Relaxed crystal structures

CaGeP2 (I-42d), relaxed in r2SCAN:
{"group": "I-42d", "cell": {"a": 6.675, "c": 8.281}, "sites": [["Ca", "4a", 0, 0, 0], ["Ge", "4b", 0, 0, 0.5], ["P", "8d", 0.3181, 0.25, 0.125]]}

MgSnP2 (Pmc21), relaxed in r2SCAN:
{"group": "Pmc2_1", "cell": {"a": 4.08, "b": 7.246, "c": 6.764}, "sites": [["Mg", "2a", 0, 0.3304, 0], ["Sn", "2b", 0.5, 0.8407, -0.0003], ["P", "2a", 0, 0.3345, 0.3777], ["P", "2b", 0.5, 0.835, 0.3725]]}

BaGeP2 (I-42d), relaxed in r2SCAN:
{"group": "I-42d", "cell": {"a": 7.214, "c": 7.993}, "sites": [["Ba", "4a", 0, 0, 0], ["Ge", "4b", 0, 0, 0.5], ["P", "8d", 0.3469, 0.25, 0.125]]}

CaSnP2 (P3m1), relaxed in r2SCAN:
{"group": "P3m1", "cell": {"a": 4.146, "c": 7.009}, "sites": [["Ca", "1a", 0, 0, 0], ["P", "1b", "1/3", "2/3", 0.3075], ["Sn", "1c", "2/3", "1/3", 0.4787], ["P", "1c", "2/3", "1/3", 0.8145]]}
